Relaxed structures: Fm-3m MgO(100) on I-42d CdSnP2(100)

8 cells of MgO(100) on 1 of CdSnP2(100), with [011] along [010]; the film is strained by −0.1% and −2.3% in the plane and +0.9% along its normal. The learned potential PET-MAD placed the film on the substrate, for up to three pairs of terminations. DFT then relaxed up to 6 Å on each side of the interface, with the rest of the substrate held and the rest of the film rigid, and the same atoms of each slab alone.

The interface (16 Cd, 72 Mg, 72 O, 32 P and 16 Sn atoms), relaxed in r2SCAN+rVV10:
208
Lattice="5.9115 0 0 0 11.5636 0 0 0 57.6" pbc="T T F"
P 3.879 8.161 7.249
P 2.323 9.686 7.327
Sn 3.438 0.091 8.709
Sn 0.063 8.886 8.718
Cd 3.311 6.327 8.928
Cd 5.4 2.183 9.122
P 1.642 1.321 10.117
P 4.406 4.334 10.146
P 1.308 7.211 10.175
P 4.55 10.14 10.383
Sn 2.901 2.884 11.644
Sn 5.895 5.75 11.681
Cd 2.915 8.645 11.656
Cd 0.101 0.061 11.753
P 1.478 4.336 13.109
P 4.387 1.445 13.155
P 4.48 7.227 13.155
P 1.478 10.118 13.202
Sn 2.956 0 14.633
Cd 0 2.891 14.633
Cd 2.956 5.782 14.633
Sn 0 8.673 14.633
P 1.524 1.445 16.111
P 1.431 7.227 16.111
P 4.434 10.118 16.065
P 4.434 4.336 16.157
Cd 0 0 17.589
Sn 2.956 2.891 17.589
Sn 0 5.782 17.589
Cd 2.956 8.673 17.589
P 1.478 4.336 19.02
P 4.387 1.445 19.067
P 4.48 7.227 19.067
P 1.478 10.118 19.113
Sn 2.956 0 20.545
Cd 0 2.891 20.545
Cd 2.956 5.782 20.545
Sn 0 8.673 20.545
P 1.524 1.445 22.023
P 1.431 7.227 22.023
P 4.434 10.118 21.976
P 4.434 4.336 22.069
Cd 0 0 23.5
Sn 2.956 2.891 23.5
Sn 0 5.782 23.5
Cd 2.956 8.673 23.5
P 1.478 4.336 24.932
P 4.387 1.445 24.978
P 4.48 7.227 24.978
P 1.478 10.118 25.025
Cd 2.793 5.917 26.381
Cd 0.026 2.881 26.478
Sn 0.04 8.684 26.497
Sn 2.985 11.506 26.45
P 4.308 4.429 27.688
P 1.633 1.414 27.909
P 4.434 10.089 28.015
P 1.328 7.174 28.057
Cd 5.565 0.501 29.164
Cd 3.456 7.978 29.201
Sn 2.895 3.113 29.29
Sn 5.439 5.893 29.398
P 4.96 2.377 30.732
P 0.685 3.909 30.676
O 2.896 0.169 33.433
O 5.861 0.165 33.444
O 2.894 5.953 33.427
O 5.841 5.956 33.44
O 2.896 8.842 33.4
O 5.852 8.843 33.42
Mg 1.419 1.62 33.52
Mg 4.379 1.625 33.46
O 2.89 3.061 33.475
Mg 1.41 4.498 33.456
Mg 4.369 4.498 33.515
Mg 1.414 7.391 33.483
Mg 4.373 7.393 33.479
Mg 1.42 10.292 33.485
Mg 4.377 10.295 33.483
O 5.854 3.061 33.557
Mg 2.9 0.172 35.588
Mg 5.849 0.173 35.588
O 1.422 1.606 35.607
O 4.37 1.608 35.599
Mg 2.894 3.061 35.593
Mg 5.851 3.062 35.606
O 1.42 4.516 35.6
O 4.367 4.516 35.604
Mg 5.852 5.949 35.587
Mg 2.891 5.95 35.587
O 1.418 7.402 35.578
O 4.371 7.401 35.578
Mg 2.896 8.842 35.585
Mg 5.851 8.842 35.582
O 1.421 10.283 35.58
O 4.373 10.283 35.579
O 2.896 0.165 37.707
O 5.851 0.166 37.705
Mg 1.419 1.614 37.711
Mg 4.372 1.615 37.709
O 2.895 3.062 37.709
O 5.851 3.062 37.71
Mg 1.419 4.509 37.709
Mg 4.371 4.509 37.711
O 2.895 5.958 37.706
O 5.851 5.957 37.704
Mg 1.417 7.398 37.709
Mg 4.373 7.398 37.707
O 2.896 8.843 37.7
O 5.851 8.843 37.699
Mg 1.418 10.288 37.707
Mg 4.374 10.288 37.709
Mg 2.896 0.171 39.824
Mg 5.851 0.171 39.824
O 1.418 1.616 39.824
O 4.373 1.616 39.824
Mg 2.896 3.062 39.824
Mg 5.851 3.062 39.824
O 1.418 4.507 39.824
O 4.373 4.507 39.824
Mg 2.896 5.952 39.824
Mg 5.851 5.952 39.824
O 1.418 7.398 39.824
O 4.373 7.398 39.824
Mg 2.896 8.843 39.824
Mg 5.851 8.843 39.824
O 1.418 10.289 39.824
O 4.373 10.289 39.824
O 2.896 0.171 41.935
O 5.851 0.171 41.935
Mg 1.418 1.616 41.935
Mg 4.373 1.616 41.935
O 2.896 3.062 41.935
O 5.851 3.062 41.935
Mg 1.418 4.507 41.935
Mg 4.373 4.507 41.935
O 2.896 5.952 41.935
O 5.851 5.952 41.935
Mg 1.418 7.398 41.935
Mg 4.373 7.398 41.935
O 2.896 8.843 41.935
O 5.851 8.843 41.935
Mg 1.418 10.289 41.935
Mg 4.373 10.289 41.935
Mg 2.896 0.171 44.046
Mg 5.851 0.171 44.046
O 1.418 1.616 44.046
O 4.373 1.616 44.046
Mg 2.896 3.062 44.046
Mg 5.851 3.062 44.046
O 1.418 4.507 44.046
O 4.373 4.507 44.046
Mg 2.896 5.952 44.046
Mg 5.851 5.952 44.046
O 1.418 7.398 44.046
O 4.373 7.398 44.046
Mg 2.896 8.843 44.046
Mg 5.851 8.843 44.046
O 1.418 10.289 44.046
O 4.373 10.289 44.046
O 2.894 0.17 46.142
O 5.85 0.17 46.142
O 2.894 3.061 46.142
O 5.85 3.061 46.142
O 2.894 5.952 46.142
O 5.85 5.952 46.142
O 2.894 8.843 46.142
O 5.85 8.843 46.142
Mg 1.416 1.616 46.16
Mg 4.372 1.616 46.16
Mg 1.416 4.507 46.16
Mg 4.372 4.507 46.16
Mg 1.416 7.398 46.16
Mg 4.372 7.398 46.16
Mg 1.416 10.289 46.16
Mg 4.372 10.289 46.16
O 1.415 1.616 48.248
O 4.371 1.616 48.248
O 1.415 4.507 48.248
O 4.371 4.507 48.248
O 1.415 7.398 48.248
O 4.371 7.398 48.248
O 1.415 10.288 48.248
O 4.371 10.288 48.248
Mg 2.893 0.17 48.267
Mg 5.849 0.17 48.267
Mg 2.893 3.061 48.267
Mg 5.849 3.061 48.267
Mg 2.893 5.952 48.267
Mg 5.849 5.952 48.267
Mg 2.893 8.843 48.267
Mg 5.849 8.843 48.267
O 2.893 0.171 50.383
O 5.849 0.171 50.383
Mg 1.415 1.616 50.37
Mg 4.371 1.616 50.37
O 2.893 3.062 50.383
O 5.849 3.062 50.383
Mg 1.415 4.507 50.37
Mg 4.371 4.507 50.37
O 2.893 5.952 50.383
O 5.849 5.952 50.383
Mg 1.415 7.398 50.37
Mg 4.371 7.398 50.37
O 2.893 8.843 50.383
O 5.849 8.843 50.383
Mg 1.415 10.289 50.37
Mg 4.371 10.289 50.37

The strained slab of Fm-3m MgO(100) alone (72 Mg and 72 O atoms), relaxed in r2SCAN+rVV10:
144
Lattice="5.9115 0 0 0 11.5636 0 0 0 30.24" pbc="T T F"
O 2.9 0.176 6.638
O 5.855 0.176 6.638
O 2.9 3.067 6.638
O 5.855 3.067 6.638
O 2.9 5.958 6.638
O 5.855 5.958 6.638
O 2.9 8.849 6.638
O 5.855 8.849 6.638
Mg 1.422 1.622 6.677
Mg 4.378 1.622 6.677
Mg 1.422 4.513 6.677
Mg 4.378 4.513 6.677
Mg 1.422 7.404 6.677
Mg 4.378 7.403 6.677
Mg 1.422 10.294 6.677
Mg 4.378 10.294 6.677
Mg 2.9 0.176 8.773
Mg 5.855 0.176 8.773
O 1.422 1.622 8.78
O 4.378 1.622 8.78
Mg 2.9 3.067 8.773
Mg 5.855 3.067 8.773
O 1.422 4.513 8.78
O 4.378 4.513 8.78
Mg 2.9 5.958 8.773
Mg 5.855 5.958 8.773
O 1.422 7.403 8.78
O 4.378 7.404 8.78
Mg 2.9 8.849 8.773
Mg 5.855 8.849 8.773
O 1.422 10.294 8.78
O 4.378 10.294 8.78
O 2.9 0.176 10.893
O 5.856 0.176 10.893
Mg 1.422 1.622 10.894
Mg 4.378 1.622 10.894
O 2.9 3.067 10.893
O 5.856 3.067 10.893
Mg 1.422 4.513 10.894
Mg 4.378 4.513 10.894
O 2.9 5.958 10.893
O 5.856 5.958 10.893
Mg 1.422 7.404 10.894
Mg 4.378 7.404 10.894
O 2.9 8.849 10.893
O 5.856 8.849 10.893
Mg 1.422 10.294 10.894
Mg 4.378 10.294 10.894
Mg 2.9 0.176 13.009
Mg 5.856 0.176 13.009
O 1.422 1.622 13.009
O 4.378 1.622 13.009
Mg 2.9 3.067 13.009
Mg 5.856 3.067 13.009
O 1.422 4.513 13.009
O 4.378 4.513 13.009
Mg 2.9 5.958 13.009
Mg 5.856 5.958 13.009
O 1.422 7.404 13.009
O 4.378 7.404 13.009
Mg 2.9 8.849 13.009
Mg 5.856 8.849 13.009
O 1.422 10.294 13.009
O 4.378 10.294 13.009
O 2.9 0.176 15.12
O 5.856 0.176 15.12
Mg 1.422 1.622 15.12
Mg 4.378 1.622 15.12
O 2.9 3.067 15.12
O 5.856 3.067 15.12
Mg 1.422 4.513 15.12
Mg 4.378 4.513 15.12
O 2.9 5.958 15.12
O 5.856 5.958 15.12
Mg 1.422 7.404 15.12
Mg 4.378 7.404 15.12
O 2.9 8.849 15.12
O 5.856 8.849 15.12
Mg 1.422 10.294 15.12
Mg 4.378 10.294 15.12
Mg 2.9 0.176 17.232
Mg 5.856 0.176 17.232
O 1.422 1.622 17.232
O 4.378 1.622 17.232
Mg 2.9 3.067 17.232
Mg 5.856 3.067 17.232
O 1.422 4.513 17.232
O 4.378 4.513 17.232
Mg 2.9 5.958 17.232
Mg 5.856 5.958 17.232
O 1.422 7.404 17.232
O 4.378 7.404 17.232
Mg 2.9 8.849 17.232
Mg 5.856 8.849 17.232
O 1.422 10.294 17.232
O 4.378 10.294 17.232
O 2.898 0.176 19.327
O 5.854 0.176 19.327
Mg 1.42 1.621 19.346
Mg 4.376 1.621 19.346
O 2.898 3.067 19.327
O 5.854 3.067 19.327
Mg 1.42 4.512 19.346
Mg 4.376 4.512 19.346
O 2.898 5.958 19.327
O 5.854 5.958 19.327
Mg 1.42 7.403 19.346
Mg 4.376 7.403 19.346
O 2.898 8.849 19.327
O 5.854 8.849 19.327
Mg 1.42 10.294 19.346
Mg 4.376 10.294 19.346
O 1.419 1.621 21.434
O 4.375 1.621 21.434
O 1.419 4.512 21.434
O 4.375 4.512 21.434
O 1.419 7.403 21.434
O 4.375 7.403 21.434
O 1.419 10.294 21.434
O 4.375 10.294 21.434
Mg 2.897 0.176 21.453
Mg 5.853 0.176 21.453
Mg 2.897 3.067 21.453
Mg 5.853 3.067 21.453
Mg 2.897 5.958 21.453
Mg 5.853 5.958 21.453
Mg 2.897 8.849 21.453
Mg 5.853 8.849 21.453
O 2.898 0.176 23.568
O 5.854 0.176 23.568
Mg 1.419 1.622 23.555
Mg 4.375 1.622 23.555
O 2.898 3.067 23.568
O 5.854 3.067 23.568
Mg 1.419 4.512 23.555
Mg 4.375 4.512 23.555
O 2.898 5.958 23.568
O 5.854 5.958 23.568
Mg 1.419 7.403 23.555
Mg 4.375 7.403 23.555
O 2.898 8.849 23.568
O 5.854 8.849 23.568
Mg 1.419 10.294 23.555
Mg 4.375 10.294 23.555
